Relaxed structures from a DFT study of the etch step (*NH)2(*O)SiF + H2O(g) → (*NH)(*O)SiF(OH) + *NH2 (H2O breaking the Si-N back bond) on amorphous Si2N2O with 1.7 NH2, 3.4 OH and 3.4 NH per nm²

They can include metastable forms, forms that only their symmetry keeps from distorting, and reference structures, such as a clean host or a free molecule. Many lattices were held, and may come from another functional. Learned potentials proposed many of the starting structures, and made any amorphous part.

A slab (1 F, 25 H, 38 N, 18 O and 35 Si atoms), relaxed in r2SCAN+rVV10 with the first 43 atoms held:
117
Lattice="10.922 0 0 0.0679 10.7905 0 0 0 25" pbc="T T F"
H 0.708 9.594 6
H 10.115 7.177 6.79
N 0.896 10.101 6.853
H 7.609 5.787 6.981
H 4.85 7.588 7.139
H 3.106 3.447 7.18
H 0.412 4.178 7.151
H 6.426 8.573 7.28
H 3.903 5.499 7.486
H 7.761 3.693 7.649
O 9.733 1.228 7.785
H 4.053 0.94 7.923
N 7.094 8.241 7.956
Si 10.594 10.637 7.956
N 2.712 3.195 8.079
Si 4.576 6.609 8.206
Si 7.427 6.565 8.23
Si 10.137 7.73 8.165
N 9.49 9.339 8.226
N 7.232 0.273 8.261
Si 1.631 9.395 8.302
H 3.095 9.39 8.338
N 7.762 3.069 8.437
Si 1.142 3.917 8.402
H 6.286 0.528 8.525
Si 8.35 1.501 8.583
N 0.922 7.84 8.628
Si 3.59 1.934 8.909
Si 7.85 9.495 8.861
N 6.018 6.035 9.082
N 8.939 6.819 9.06
N 0.775 10.541 9.269
N 3.588 7.161 9.469
O 0.424 2.97 9.571
N 1.164 5.246 9.554
Si 1.85 6.815 9.665
O 4.874 2.335 9.835
O 2.588 1.441 10.069
Si 8.107 3.356 10.133
N 8.503 1.684 10.305
N 9.365 4.446 10.44
Si 9.002 6.091 10.548
Si 0.161 4.258 10.594
Si 1.459 0.44 10.606
N 7.647 9.659 10.612
Si 6.164 5.467 10.731
N 6.687 3.829 10.954
Si 3.835 7.177 11.187
Si 7.76 0.54 11.255
Si 5.564 2.569 11.289
O 10.339 6.602 11.291
N 2.103 7.253 11.348
O 2.453 10.035 11.265
N 7.526 6.307 11.393
O 4.798 5.894 11.499
N 0.43 1.042 11.881
N 6.263 1.114 11.971
O 4.391 8.376 12.137
Si 1.807 8.781 12.06
N 0.136 9.107 12.061
O 4.573 3.379 12.267
N 0.416 4.02 12.328
Si 7.954 9.214 12.325
Si 10.421 7.644 12.546
N 8.797 10.731 12.531
Si 10.463 10.611 12.669
Si 0.833 2.413 12.865
Si 8.001 6.421 13.039
N 8.826 7.919 12.969
N 2.446 2.237 13.33
N 6.633 9.34 13.425
Si 5.925 0.188 13.462
Si 3.695 3.362 13.597
Si 10.736 5.082 13.703
N 0.358 6.746 13.704
N 2.309 8.682 13.71
Si 3.987 8.98 13.657
N 4.309 10.684 13.749
N 8.982 5.165 13.777
O 3.217 4.821 14.12
O 10.91 2.143 14.272
N 6.868 6.465 14.291
O 10.723 10.464 14.294
Si 3.25 1.132 14.416
O 6.628 1.01 14.699
Si 6.444 8.111 14.715
N 4.387 2.403 14.838
O 6.729 3.737 14.804
Si 1.369 7.693 14.768
N 4.771 8.213 14.949
Si 7.677 5.05 14.986
Si 0.338 0.857 15.228
N 0.62 4.559 15.152
Si 6.015 2.373 15.357
H 0.424 3.593 15.389
Si 2.252 5.046 15.421
H 4.241 7.483 15.419
N 2.019 0.667 15.513
H 10.749 9.08 15.518
N 2.334 6.693 15.786
O 0.496 8.49 15.892
O 7.35 8.561 16.003
H 2.294 10.746 16.207
H 9.547 0.832 16.64
N 8.086 5.163 16.618
H 7.667 7.836 16.553
O 10.503 0.945 16.655
F 2.762 4.204 16.668
H 2.061 6.874 16.751
H 0.069 5.306 16.863
N 6.312 2.266 17.038
H 8.933 5.601 16.97
H 7.835 4.368 17.195
H 6.326 1.331 17.425
H 5.772 2.867 17.647
O 10.834 5.71 17.741
H 0.042 4.986 18.363

A slab (1 F, 25 H, 38 N, 18 O and 35 Si atoms), relaxed in r2SCAN+rVV10 with the first 43 atoms held:
117
Lattice="10.922 0 0 0.0679 10.7905 0 0 0 25" pbc="T T F"
H 0.708 9.594 6
H 10.115 7.177 6.79
N 0.896 10.101 6.853
H 7.609 5.787 6.981
H 4.85 7.588 7.139
H 3.106 3.447 7.18
H 0.412 4.178 7.151
H 6.426 8.573 7.28
H 3.903 5.499 7.486
H 7.761 3.693 7.649
O 9.733 1.228 7.785
H 4.053 0.94 7.923
N 7.094 8.241 7.956
Si 10.594 10.637 7.956
N 2.712 3.195 8.079
Si 4.576 6.609 8.206
Si 7.427 6.565 8.23
Si 10.137 7.73 8.165
N 9.49 9.339 8.226
N 7.232 0.273 8.261
Si 1.631 9.395 8.302
H 3.095 9.39 8.338
N 7.762 3.069 8.437
Si 1.142 3.917 8.402
H 6.286 0.528 8.525
Si 8.35 1.501 8.583
N 0.922 7.84 8.628
Si 3.59 1.934 8.909
Si 7.85 9.495 8.861
N 6.018 6.035 9.082
N 8.939 6.819 9.06
N 0.775 10.541 9.269
N 3.588 7.161 9.469
O 0.424 2.97 9.571
N 1.164 5.246 9.554
Si 1.85 6.815 9.665
O 4.874 2.335 9.835
O 2.588 1.441 10.069
Si 8.107 3.356 10.133
N 8.503 1.684 10.305
N 9.365 4.446 10.44
Si 9.002 6.091 10.548
Si 0.161 4.258 10.594
Si 1.457 0.443 10.605
N 7.65 9.658 10.612
Si 6.165 5.467 10.732
N 6.688 3.829 10.955
Si 3.837 7.176 11.185
Si 7.761 0.539 11.256
Si 5.563 2.569 11.29
O 10.34 6.604 11.289
N 2.103 7.254 11.347
O 2.453 10.037 11.261
N 7.527 6.308 11.394
O 4.798 5.893 11.5
N 0.428 1.041 11.882
N 6.264 1.112 11.97
O 4.394 8.377 12.13
Si 1.809 8.783 12.054
N 0.138 9.107 12.072
O 4.57 3.378 12.268
N 0.415 4.02 12.328
Si 7.957 9.211 12.324
Si 10.424 7.64 12.547
N 8.798 10.729 12.534
Si 10.463 10.613 12.674
Si 0.831 2.415 12.865
Si 8.004 6.417 13.041
N 8.829 7.917 12.972
N 2.444 2.227 13.324
N 6.634 9.335 13.422
Si 5.926 0.183 13.459
Si 3.689 3.355 13.596
Si 10.73 5.072 13.71
N 0.365 6.738 13.704
N 2.317 8.684 13.703
Si 3.996 8.979 13.65
N 4.31 10.68 13.747
N 8.979 5.162 13.78
O 3.198 4.807 14.124
O 10.901 2.152 14.266
N 6.863 6.46 14.285
O 10.725 10.473 14.303
Si 3.25 1.127 14.414
O 6.626 0.998 14.7
Si 1.39 7.683 14.746
Si 6.447 8.106 14.71
N 4.385 2.396 14.835
O 6.723 3.719 14.755
N 4.772 8.209 14.945
Si 7.658 5.036 14.981
Si 0.338 0.879 15.231
N 0.606 4.569 15.167
Si 6.016 2.369 15.345
Si 2.241 5.031 15.433
H 4.251 7.458 15.391
H 10.826 9.149 15.446
N 2.017 0.676 15.514
H 0.357 3.648 15.501
N 2.345 6.687 15.77
O 0.505 8.505 15.863
O 7.356 8.561 15.995
H 2.229 0.005 16.246
N 8.02 5.124 16.618
H 7.637 7.846 16.576
H 9.554 0.895 16.66
O 10.515 0.958 16.663
F 2.764 4.207 16.68
H 10.798 5.744 16.747
H 2.19 6.913 16.749
N 6.328 2.277 17.022
H 8.801 5.665 16.995
H 10.675 7.24 17.015
H 7.823 4.303 17.176
H 6.336 1.349 17.423
O 10.472 6.375 17.413
H 5.817 2.901 17.633

A slab (1 F, 25 H, 38 N, 18 O and 35 Si atoms), relaxed in r2SCAN+rVV10 with the first 43 atoms held:
117
Lattice="10.922 0 0 0.0679 10.7905 0 0 0 25" pbc="T T F"
H 0.708 9.594 6
H 10.115 7.177 6.79
N 0.896 10.101 6.853
H 7.609 5.787 6.981
H 4.85 7.588 7.139
H 3.106 3.447 7.18
H 0.412 4.178 7.151
H 6.426 8.573 7.28
H 3.903 5.499 7.486
H 7.761 3.693 7.649
O 9.733 1.228 7.785
H 4.053 0.94 7.923
N 7.094 8.241 7.956
Si 10.594 10.637 7.956
N 2.712 3.195 8.079
Si 4.576 6.609 8.206
Si 7.427 6.565 8.23
Si 10.137 7.73 8.165
N 9.49 9.339 8.226
N 7.232 0.273 8.261
Si 1.631 9.395 8.302
H 3.095 9.39 8.338
N 7.762 3.069 8.437
Si 1.142 3.917 8.402
H 6.286 0.528 8.525
Si 8.35 1.501 8.583
N 0.922 7.84 8.628
Si 3.59 1.934 8.909
Si 7.85 9.495 8.861
N 6.018 6.035 9.082
N 8.939 6.819 9.06
N 0.775 10.541 9.269
N 3.588 7.161 9.469
O 0.424 2.97 9.571
N 1.164 5.246 9.554
Si 1.85 6.815 9.665
O 4.874 2.335 9.835
O 2.588 1.441 10.069
Si 8.107 3.356 10.133
N 8.503 1.684 10.305
N 9.365 4.446 10.44
Si 9.002 6.091 10.548
Si 0.161 4.258 10.594
Si 1.453 0.447 10.605
N 7.642 9.657 10.602
Si 6.165 5.467 10.733
N 6.689 3.83 10.954
Si 7.758 0.539 11.25
Si 3.831 7.166 11.181
Si 5.562 2.574 11.286
O 10.325 6.589 11.338
N 2.097 7.242 11.349
O 2.446 10.032 11.253
N 7.525 6.306 11.405
O 4.795 5.886 11.5
N 0.417 1.047 11.869
N 6.263 1.119 11.969
Si 1.792 8.78 12.041
N 0.122 9.103 12.035
O 4.402 8.374 12.102
O 4.567 3.377 12.26
N 0.416 4.024 12.332
Si 7.953 9.207 12.304
N 8.784 10.724 12.524
Si 10.417 7.656 12.579
Si 10.456 10.612 12.658
Si 0.819 2.408 12.88
N 8.815 7.925 12.988
Si 8.011 6.416 13.052
N 2.44 2.216 13.315
Si 5.908 0.171 13.429
N 6.61 9.322 13.375
Si 3.685 3.337 13.587
Si 3.99 8.975 13.612
Si 10.747 5.08 13.719
N 2.322 8.681 13.676
N 4.303 10.67 13.717
N 8.988 5.165 13.788
N 0.329 6.788 13.789
O 3.208 4.785 14.12
O 10.909 2.118 14.282
N 6.898 6.462 14.34
O 10.704 10.441 14.26
Si 3.234 1.105 14.396
O 6.61 0.926 14.722
O 6.753 3.663 14.692
Si 6.418 8.102 14.666
N 4.394 2.363 14.81
Si 1.433 7.731 14.791
N 4.755 8.19 14.911
Si 7.668 4.987 14.979
N 0.62 4.553 15.149
Si 0.331 0.796 15.215
Si 6.02 2.34 15.316
H 4.228 7.427 15.333
Si 2.243 5.01 15.429
N 2.02 0.611 15.485
H 0.348 3.646 15.504
N 2.394 6.659 15.746
H 9.79 6.917 15.756
O 0.814 8.714 15.933
H 7.402 9.602 15.947
O 7.314 8.64 15.955
H 2.272 10.61 16.095
H 8.763 7.867 16.4
H 10.931 8.371 16.383
H 9.556 1.018 16.629
N 8.018 4.951 16.62
O 9.583 7.356 16.596
O 10.513 0.926 16.652
F 2.767 4.178 16.675
H 2.315 6.92 16.722
N 6.354 2.294 16.995
H 7.962 4.063 17.1
H 8.625 5.629 17.061
H 6.16 1.416 17.461
H 5.959 3.042 17.552

A slab (1 F, 25 H, 38 N, 18 O and 35 Si atoms), relaxed in r2SCAN+rVV10 with the first 43 atoms held:
117
Lattice="10.922 0 0 0.0679 10.7905 0 0 0 25" pbc="T T F"
H 0.708 9.594 6
H 10.115 7.177 6.79
N 0.896 10.101 6.853
H 7.609 5.787 6.981
H 4.85 7.588 7.139
H 3.106 3.447 7.18
H 0.412 4.178 7.151
H 6.426 8.573 7.28
H 3.903 5.499 7.486
H 7.761 3.693 7.649
O 9.733 1.228 7.785
H 4.053 0.94 7.923
N 7.094 8.241 7.956
Si 10.594 10.637 7.956
N 2.712 3.195 8.079
Si 4.576 6.609 8.206
Si 7.427 6.565 8.23
Si 10.137 7.73 8.165
N 9.49 9.339 8.226
N 7.232 0.273 8.261
Si 1.631 9.395 8.302
H 3.095 9.39 8.338
N 7.762 3.069 8.437
Si 1.142 3.917 8.402
H 6.286 0.528 8.525
Si 8.35 1.501 8.583
N 0.922 7.84 8.628
Si 3.59 1.934 8.909
Si 7.85 9.495 8.861
N 6.018 6.035 9.082
N 8.939 6.819 9.06
N 0.775 10.541 9.269
N 3.588 7.161 9.469
O 0.424 2.97 9.571
N 1.164 5.246 9.554
Si 1.85 6.815 9.665
O 4.874 2.335 9.835
O 2.588 1.441 10.069
Si 8.107 3.356 10.133
N 8.503 1.684 10.305
N 9.365 4.446 10.44
Si 9.002 6.091 10.548
Si 0.161 4.258 10.594
Si 1.458 0.441 10.606
N 7.649 9.659 10.615
Si 6.162 5.465 10.728
N 6.687 3.828 10.955
Si 3.835 7.179 11.187
Si 7.761 0.54 11.259
Si 5.562 2.569 11.294
O 10.338 6.605 11.291
N 2.102 7.255 11.348
O 2.451 10.034 11.264
N 7.523 6.311 11.379
O 4.797 5.895 11.498
N 0.436 1.043 11.888
N 6.263 1.112 11.976
O 4.387 8.378 12.142
Si 1.803 8.782 12.06
N 0.131 9.109 12.068
O 4.58 3.383 12.282
N 0.422 4.02 12.325
Si 7.952 9.214 12.332
Si 10.416 7.644 12.547
N 8.797 10.731 12.538
Si 10.464 10.616 12.677
Si 0.842 2.417 12.871
Si 7.992 6.413 13.021
N 8.82 7.913 12.972
N 2.455 2.242 13.345
N 6.634 9.332 13.439
Si 5.926 0.184 13.47
Si 3.704 3.365 13.616
Si 10.732 5.078 13.695
N 0.36 6.744 13.7
N 2.303 8.687 13.712
Si 3.982 8.985 13.659
N 8.98 5.162 13.75
N 4.309 10.686 13.761
O 3.205 4.818 14.144
O 10.908 2.148 14.269
N 6.838 6.435 14.252
O 10.73 10.469 14.303
Si 3.261 1.139 14.432
O 6.626 1.002 14.707
Si 6.432 8.076 14.714
Si 1.359 7.698 14.762
N 4.407 2.41 14.856
O 6.786 3.727 14.865
Si 7.698 5.065 14.977
N 4.761 8.21 14.952
Si 0.34 0.871 15.233
N 0.595 4.566 15.152
Si 6.042 2.368 15.39
Si 2.21 5.05 15.422
H 4.231 7.455 15.383
N 2.022 0.68 15.525
H 0.358 3.634 15.465
H 10.765 9.104 15.523
N 2.33 6.7 15.782
O 0.483 8.481 15.896
O 7.293 8.41 16.065
H 2.296 10.78 16.24
H 7.86 7.677 16.353
N 8.342 5.385 16.521
H 9.351 5.356 16.605
H 9.546 0.912 16.651
O 10.508 0.961 16.66
F 2.754 4.247 16.695
H 2.096 6.915 16.748
N 6.361 2.234 17.054
H 4.557 4.962 17.147
O 5.474 5.254 17.238
H 7.89 4.98 17.328
H 6.173 1.354 17.513
H 5.424 6.189 17.465
H 6.131 3.014 17.654

A slab (1 F, 25 H, 38 N, 18 O and 35 Si atoms), relaxed in r2SCAN+rVV10 with the first 43 atoms held:
117
Lattice="10.922 0 0 0.0679 10.7905 0 0 0 25" pbc="T T F"
H 0.708 9.594 6
H 10.115 7.177 6.79
N 0.896 10.101 6.853
H 7.609 5.787 6.981
H 4.85 7.588 7.139
H 3.106 3.447 7.18
H 0.412 4.178 7.151
H 6.426 8.573 7.28
H 3.903 5.499 7.486
H 7.761 3.693 7.649
O 9.733 1.228 7.785
H 4.053 0.94 7.923
N 7.094 8.241 7.956
Si 10.594 10.637 7.956
N 2.712 3.195 8.079
Si 4.576 6.609 8.206
Si 7.427 6.565 8.23
Si 10.137 7.73 8.165
N 9.49 9.339 8.226
N 7.232 0.273 8.261
Si 1.631 9.395 8.302
H 3.095 9.39 8.338
N 7.762 3.069 8.437
Si 1.142 3.917 8.402
H 6.286 0.528 8.525
Si 8.35 1.501 8.583
N 0.922 7.84 8.628
Si 3.59 1.934 8.909
Si 7.85 9.495 8.861
N 6.018 6.035 9.082
N 8.939 6.819 9.06
N 0.775 10.541 9.269
N 3.588 7.161 9.469
O 0.424 2.97 9.571
N 1.164 5.246 9.554
Si 1.85 6.815 9.665
O 4.874 2.335 9.835
O 2.588 1.441 10.069
Si 8.107 3.356 10.133
N 8.503 1.684 10.305
N 9.365 4.446 10.44
Si 9.002 6.091 10.548
Si 0.161 4.258 10.594
Si 1.459 0.442 10.606
N 7.648 9.659 10.613
Si 6.163 5.466 10.73
N 6.686 3.828 10.956
Si 3.836 7.178 11.186
Si 7.76 0.54 11.255
Si 5.56 2.569 11.294
O 10.342 6.603 11.283
N 2.105 7.255 11.347
O 2.457 10.037 11.264
N 7.524 6.309 11.391
O 4.798 5.894 11.501
N 0.436 1.044 11.884
N 6.261 1.111 11.971
N 0.137 9.108 12.049
O 4.392 8.377 12.138
Si 1.808 8.783 12.058
O 4.579 3.374 12.292
N 0.424 4.018 12.322
Si 7.959 9.213 12.325
Si 10.428 7.643 12.537
N 8.799 10.732 12.531
Si 10.466 10.612 12.66
Si 0.832 2.417 12.881
Si 8.006 6.417 13.034
N 8.831 7.916 12.967
N 2.448 2.229 13.346
N 6.639 9.338 13.43
Si 5.926 0.186 13.464
Si 3.692 3.356 13.621
Si 10.745 5.068 13.697
N 0.369 6.741 13.687
N 2.307 8.685 13.712
Si 3.987 8.977 13.659
N 8.988 5.154 13.753
N 4.311 10.681 13.765
O 3.207 4.805 14.16
O 10.887 2.13 14.265
N 6.883 6.455 14.299
O 10.732 10.442 14.286
Si 3.25 1.129 14.432
O 6.633 1.015 14.695
Si 6.45 8.104 14.714
Si 1.371 7.679 14.76
N 4.391 2.398 14.863
O 6.738 3.75 14.889
N 4.776 8.202 14.944
Si 7.716 5.048 14.983
N 0.627 4.548 15.117
Si 0.332 0.853 15.205
Si 6.022 2.363 15.386
Si 2.219 5.038 15.446
H 4.249 7.454 15.392
N 2.008 0.668 15.529
H 10.763 9.073 15.506
H 0.19 3.94 15.806
N 2.358 6.696 15.775
O 0.488 8.465 15.893
O 7.351 8.539 16.013
H 2.269 10.712 16.189
H 7.707 7.796 16.515
H 9.51 0.658 16.565
O 10.451 0.868 16.63
N 8.274 5.218 16.578
F 2.706 4.238 16.738
H 9.222 5.547 16.718
H 2.187 6.938 16.747
N 6.345 2.204 17.055
H 8.1 4.451 17.216
H 6.279 1.274 17.446
H 10.677 2.466 17.578
H 5.936 2.87 17.696
O 10.835 3.407 17.763
H 0.845 3.452 18.004

A slab (1 F, 25 H, 38 N, 18 O and 35 Si atoms), relaxed in r2SCAN+rVV10 with the first 43 atoms held:
117
Lattice="10.922 0 0 0.0679 10.7905 0 0 0 25" pbc="T T F"
H 0.708 9.594 6
H 10.115 7.177 6.79
N 0.896 10.101 6.853
H 7.609 5.787 6.981
H 4.85 7.588 7.139
H 3.106 3.447 7.18
H 0.412 4.178 7.151
H 6.426 8.573 7.28
H 3.903 5.499 7.486
H 7.761 3.693 7.649
O 9.733 1.228 7.785
H 4.053 0.94 7.923
N 7.094 8.241 7.956
Si 10.594 10.637 7.956
N 2.712 3.195 8.079
Si 4.576 6.609 8.206
Si 7.427 6.565 8.23
Si 10.137 7.73 8.165
N 9.49 9.339 8.226
N 7.232 0.273 8.261
Si 1.631 9.395 8.302
H 3.095 9.39 8.338
N 7.762 3.069 8.437
Si 1.142 3.917 8.402
H 6.286 0.528 8.525
Si 8.35 1.501 8.583
N 0.922 7.84 8.628
Si 3.59 1.934 8.909
Si 7.85 9.495 8.861
N 6.018 6.035 9.082
N 8.939 6.819 9.06
N 0.775 10.541 9.269
N 3.588 7.161 9.469
O 0.424 2.97 9.571
N 1.164 5.246 9.554
Si 1.85 6.815 9.665
O 4.874 2.335 9.835
O 2.588 1.441 10.069
Si 8.107 3.356 10.133
N 8.503 1.684 10.305
N 9.365 4.446 10.44
Si 9.002 6.091 10.548
Si 0.161 4.258 10.594
Si 1.467 0.427 10.613
N 7.661 9.664 10.61
Si 6.158 5.464 10.718
N 6.691 3.833 10.952
Si 3.834 7.163 11.191
Si 7.775 0.543 11.263
Si 5.571 2.57 11.284
N 7.506 6.34 11.349
O 10.327 6.609 11.305
O 2.444 10.006 11.271
N 2.1 7.235 11.35
O 4.791 5.876 11.49
N 0.456 1.017 11.91
N 6.275 1.118 11.968
Si 1.807 8.752 12.08
N 0.14 9.08 12.134
O 4.399 8.345 12.16
O 4.571 3.37 12.251
N 0.385 4.005 12.348
Si 7.962 9.214 12.311
N 8.812 10.726 12.537
Si 10.415 7.608 12.596
Si 10.475 10.599 12.711
Si 0.843 2.412 12.874
Si 7.941 6.439 12.993
N 8.811 7.917 12.991
N 2.455 2.283 13.344
Si 5.912 0.184 13.441
N 6.624 9.339 13.388
Si 3.724 3.383 13.601
Si 10.621 5.025 13.707
N 8.876 5.162 13.678
N 0.339 6.661 13.735
N 2.327 8.606 13.724
Si 3.988 8.98 13.667
N 4.289 10.692 13.707
O 3.385 4.877 14.137
N 6.793 6.483 14.233
O 10.921 2.139 14.266
Si 3.259 1.149 14.402
O 10.703 10.469 14.356
O 6.624 0.965 14.701
Si 6.446 8.133 14.693
N 4.419 2.395 14.819
O 6.781 3.683 14.757
Si 1.416 7.562 14.767
Si 7.602 5.073 14.926
N 4.798 8.31 15.006
Si 0.358 0.888 15.248
Si 6.041 2.35 15.344
N 0.115 4.485 15.31
H 10.96 9.123 15.409
N 2.035 0.649 15.49
H 10.506 3.669 15.588
H 4.28 7.644 15.567
Si 3.216 5.18 15.737
N 2.402 6.663 15.842
H 8.293 8.681 15.808
H 10.748 5.239 15.934
O 0.522 8.406 15.855
O 7.364 8.515 16.001
H 2.32 10.713 16.164
H 1.596 3.947 16.282
F 4.676 5.329 16.368
N 8.087 5.25 16.536
O 2.522 4.018 16.612
H 9.587 0.966 16.697
O 10.549 1.013 16.686
H 2.153 6.912 16.795
N 6.352 2.276 17.022
H 8.093 6.172 16.95
H 7.851 4.528 17.201
H 6.271 1.361 17.447
H 5.861 2.95 17.597

A slab (1 F, 25 H, 38 N, 18 O and 35 Si atoms), relaxed in r2SCAN+rVV10 with the first 43 atoms held:
117
Lattice="10.922 0 0 0.0679 10.7905 0 0 0 25" pbc="T T F"
H 0.708 9.594 6
H 10.115 7.177 6.79
N 0.896 10.101 6.853
H 7.609 5.787 6.981
H 4.85 7.588 7.139
H 3.106 3.447 7.18
H 0.412 4.178 7.151
H 6.426 8.573 7.28
H 3.903 5.499 7.486
H 7.761 3.693 7.649
O 9.733 1.228 7.785
H 4.053 0.94 7.923
N 7.094 8.241 7.956
Si 10.594 10.637 7.956
N 2.712 3.195 8.079
Si 4.576 6.609 8.206
Si 7.427 6.565 8.23
Si 10.137 7.73 8.165
N 9.49 9.339 8.226
N 7.232 0.273 8.261
Si 1.631 9.395 8.302
H 3.095 9.39 8.338
N 7.762 3.069 8.437
Si 1.142 3.917 8.402
H 6.286 0.528 8.525
Si 8.35 1.501 8.583
N 0.922 7.84 8.628
Si 3.59 1.934 8.909
Si 7.85 9.495 8.861
N 6.018 6.035 9.082
N 8.939 6.819 9.06
N 0.775 10.541 9.269
N 3.588 7.161 9.469
O 0.424 2.97 9.571
N 1.164 5.246 9.554
Si 1.85 6.815 9.665
O 4.874 2.335 9.835
O 2.588 1.441 10.069
Si 8.107 3.356 10.133
N 8.503 1.684 10.305
N 9.365 4.446 10.44
Si 9.002 6.091 10.548
Si 0.161 4.258 10.594
Si 1.467 0.426 10.613
N 7.661 9.666 10.609
Si 6.158 5.462 10.718
N 6.689 3.83 10.951
Si 3.833 7.158 11.189
Si 7.78 0.54 11.261
Si 5.574 2.565 11.284
O 10.332 6.606 11.302
O 2.447 10.005 11.27
N 7.505 6.333 11.353
N 2.101 7.233 11.351
O 4.786 5.866 11.488
N 0.462 1.02 11.911
N 6.279 1.115 11.967
Si 1.803 8.751 12.076
N 0.139 9.083 12.112
O 4.401 8.342 12.155
O 4.594 3.345 12.288
N 0.392 4.008 12.338
Si 7.964 9.215 12.31
N 8.813 10.727 12.538
Si 10.412 7.616 12.586
Si 10.479 10.598 12.705
Si 0.84 2.42 12.876
Si 7.954 6.432 12.996
N 8.808 7.916 12.968
Si 5.905 0.178 13.428
N 2.454 2.288 13.361
N 6.622 9.341 13.386
Si 3.724 3.381 13.621
Si 10.645 5.034 13.719
N 8.894 5.155 13.673
N 0.33 6.69 13.74
N 2.324 8.61 13.724
Si 3.983 8.981 13.654
N 4.281 10.697 13.691
O 3.41 4.878 14.15
O 10.913 2.129 14.265
N 6.815 6.48 14.25
O 10.716 10.449 14.342
Si 3.249 1.138 14.4
O 6.585 0.95 14.717
Si 6.454 8.123 14.685
O 6.799 3.679 14.753
Si 1.407 7.575 14.776
N 4.395 2.398 14.881
Si 7.633 5.071 14.931
N 4.802 8.322 14.989
Si 0.347 0.868 15.236
N 0.273 4.514 15.232
Si 6.053 2.361 15.354
N 2.032 0.641 15.5
H 10.844 9.023 15.522
H 0.155 3.604 15.629
H 4.298 7.673 15.578
Si 3.291 5.241 15.737
H 0.4 5.229 15.931
N 2.379 6.654 15.86
O 0.565 8.412 15.91
O 7.441 8.456 15.955
H 2.293 10.63 16.094
F 4.78 5.546 16.247
H 7.51 9.39 16.175
H 3.186 3.238 16.641
N 8.024 5.284 16.564
O 10.537 1.005 16.676
H 9.577 1.085 16.669
O 2.738 4.089 16.735
H 8.301 6.218 16.843
H 2.188 6.957 16.81
N 6.424 2.332 17.016
H 8.579 4.584 17.035
H 6.414 3.221 17.501
H 6.06 1.6 17.609

A slab (1 F, 25 H, 38 N, 18 O and 35 Si atoms), relaxed in r2SCAN+rVV10 with the first 43 atoms held:
117
Lattice="10.922 0 0 0.0679 10.7905 0 0 0 25" pbc="T T F"
H 0.708 9.594 6
H 10.115 7.177 6.79
N 0.896 10.101 6.853
H 7.608 5.787 6.981
H 4.85 7.588 7.139
H 3.106 3.447 7.18
H 0.412 4.178 7.15
H 6.426 8.573 7.28
H 3.903 5.499 7.486
H 7.761 3.693 7.649
O 9.733 1.228 7.785
H 4.053 0.94 7.923
N 7.094 8.241 7.956
Si 10.594 10.637 7.956
N 2.712 3.195 8.079
Si 4.576 6.609 8.206
Si 7.427 6.565 8.23
Si 10.137 7.73 8.165
N 9.49 9.339 8.226
N 7.232 0.273 8.261
Si 1.631 9.395 8.302
H 3.095 9.39 8.338
N 7.762 3.068 8.436
Si 1.142 3.917 8.402
H 6.286 0.528 8.525
Si 8.35 1.5 8.583
N 0.922 7.84 8.628
Si 3.59 1.934 8.909
Si 7.85 9.495 8.861
N 6.018 6.035 9.082
N 8.939 6.819 9.06
N 0.775 10.541 9.269
N 3.588 7.161 9.469
O 0.424 2.97 9.571
N 1.164 5.246 9.554
Si 1.85 6.815 9.665
O 4.874 2.335 9.835
O 2.588 1.441 10.069
Si 8.107 3.356 10.133
N 8.503 1.684 10.304
N 9.365 4.446 10.44
Si 9.002 6.091 10.548
Si 0.161 4.258 10.594
Si 1.466 0.429 10.613
N 7.661 9.661 10.611
Si 6.155 5.458 10.715
N 6.689 3.828 10.952
Si 3.835 7.161 11.19
Si 7.78 0.535 11.255
Si 5.579 2.557 11.282
N 7.503 6.332 11.34
O 10.33 6.602 11.307
O 2.444 10.005 11.271
N 2.102 7.232 11.352
O 4.783 5.863 11.485
N 0.463 1.024 11.915
N 6.277 1.104 11.952
Si 1.8 8.751 12.074
N 0.134 9.08 12.105
O 4.403 8.345 12.157
O 4.607 3.332 12.299
N 0.379 4.012 12.35
Si 7.96 9.219 12.322
N 8.814 10.729 12.535
Si 10.405 7.617 12.586
Si 10.478 10.597 12.701
Si 0.831 2.423 12.887
Si 7.93 6.435 12.982
N 8.8 7.91 12.97
Si 5.911 0.189 13.43
N 2.448 2.309 13.372
N 6.626 9.35 13.409
Si 3.733 3.387 13.626
Si 10.625 5.043 13.733
N 8.872 5.157 13.678
N 0.326 6.694 13.744
N 2.323 8.616 13.723
Si 3.986 8.994 13.653
N 4.281 10.713 13.69
O 3.458 4.899 14.149
N 6.765 6.471 14.204
O 10.914 2.124 14.282
O 10.725 10.437 14.33
Si 3.242 1.147 14.406
O 6.601 1.013 14.672
Si 6.452 8.121 14.704
Si 1.404 7.587 14.773
N 4.374 2.41 14.905
O 6.707 3.752 14.88
Si 7.621 5.1 14.928
N 4.799 8.344 14.992
Si 0.34 0.848 15.242
N 0.109 4.554 15.312
Si 6.027 2.357 15.387
N 2.029 0.648 15.506
H 0.174 3.597 15.603
H 4.287 7.747 15.625
H 10.821 9 15.567
Si 3.348 5.274 15.728
H 0.747 5.14 15.828
N 2.375 6.646 15.852
O 0.574 8.407 15.926
O 7.397 8.432 15.997
H 2.303 10.659 16.124
F 4.815 5.596 16.288
H 7.859 7.641 16.327
H 3.154 3.236 16.543
H 9.239 5.275 16.537
N 8.24 5.467 16.476
H 9.571 0.881 16.687
O 10.533 0.941 16.682
O 2.762 4.109 16.693
H 2.153 6.924 16.804
N 6.357 2.179 17.045
H 7.765 5.099 17.29
H 6.267 1.26 17.457
H 6.088 2.894 17.705
